Relaxed crystal structures

Nb2GeB2 (P-6m2), relaxed in r2SCAN:
{"group": "P-6m2", "cell": {"a": 3.179, "c": 7.064}, "sites": [["Nb", "2g", 0, 0, 0.221], ["B", "1c", "1/3", "2/3", 0], ["B", "1e", "2/3", "1/3", 0], ["Ge", "1d", "1/3", "2/3", 0.5]]}

TiMoGeB2 (P3m1), relaxed in r2SCAN:
{"group": "P3m1", "cell": {"a": 3.093, "c": 6.939}, "sites": [["Ti", "1a", 0, 0, 0.22], ["Mo", "1a", 0, 0, 0.783], ["B", "1b", "1/3", "2/3", 0.0024], ["B", "1c", "2/3", "1/3", 0.0046], ["Ge", "1b", "1/3", "2/3", 0.5088]]}

Nb2GeB2 (P63/mmc), relaxed in r2SCAN:
{"group": "P6_3/mmc", "cell": {"a": 3.177, "c": 14.153}, "sites": [["Nb", "4e", 0, 0, 0.11], ["B", "4f", "1/3", "2/3", -0.0002], ["Ge", "2c", "1/3", "2/3", 0.25]]}

Nb6MoGe3B8 (P3m1), relaxed in r2SCAN:
{"group": "P3m1", "cell": {"a": 3.162, "c": 24.328}, "sites": [["Nb", "1a", 0, 0, 0], ["B", "1b", "1/3", "2/3", 0.067], ["B", "1c", "2/3", "1/3", 0.0668], ["Mo", "1a", 0, 0, 0.1273], ["Ge", "1b", "1/3", "2/3", 0.2037], ["Nb", "1a", 0, 0, 0.2861], ["B", "1b", "1/3", "2/3", 0.3502], ["B", "1c", "2/3", "1/3", 0.3503], ["Nb", "1a", 0, 0, 0.4142], ["Ge", "1c", "2/3", "1/3", 0.4958], ["Nb", "1a", 0, 0, 0.5772], ["B", "1b", "1/3", "2/3", 0.6414], ["B", "1c", "2/3", "1/3", 0.6416], ["Nb", "1a", 0, 0, 0.7058], ["Ge", "1b", "1/3", "2/3", 0.7873], ["Nb", "1a", 0, 0, 0.8684], ["B", "1b", "1/3", "2/3", 0.932], ["B", "1c", "2/3", "1/3", 0.9317]]}

Nb2GeB2 (R-3m), relaxed in r2SCAN:
{"group": "R-3m", "cell": {"a": 3.165, "c": 21.633}, "sites": [["Nb", "6c", 0, 0, 0.0709], ["B", "6c", 0, 0, 0.3335], ["Ge", "3b", 0, 0, 0.5]]}

TiMoBeGe (P21/m), relaxed in r2SCAN:
{"group": "P2_1/m", "cell": {"a": 4.974, "b": 3.441, "c": 6.814, "beta": 110.78}, "sites": [["Ti", "2e", 0.696, 0.25, 0.9093], ["Mo", "2e", 0.6872, 0.25, 0.4282], ["Be", "2e", 0.1611, 0.25, 0.3016], ["Ge", "2e", 0.1431, 0.25, 0.789]]}
